Relaxed crystal structures

Nb8Ni2PdSb4 (I-42m), relaxed in r2SCAN:
{"group": "I-42m", "cell": {"a": 10.529, "c": 4.898}, "sites": [["Nb", "16j", 0.0797, 0.2939, 0.2412], ["Ni", "4c", 0, 0.5, 0], ["Pd", "2a", 0, 0, 0], ["Sb", "8i", 0.1511, 0.1511, 0.7229]]}

Nb8Ni2PdSb4 (I-42m), relaxed in PBEsol:
{"group": "I-42m", "cell": {"a": 10.436, "c": 4.867}, "sites": [["Nb", "16j", 0.08, 0.2937, 0.2401], ["Ni", "4c", 0, 0.5, 0], ["Pd", "2a", 0, 0, 0], ["Sb", "8i", 0.1509, 0.1509, 0.7206]]}
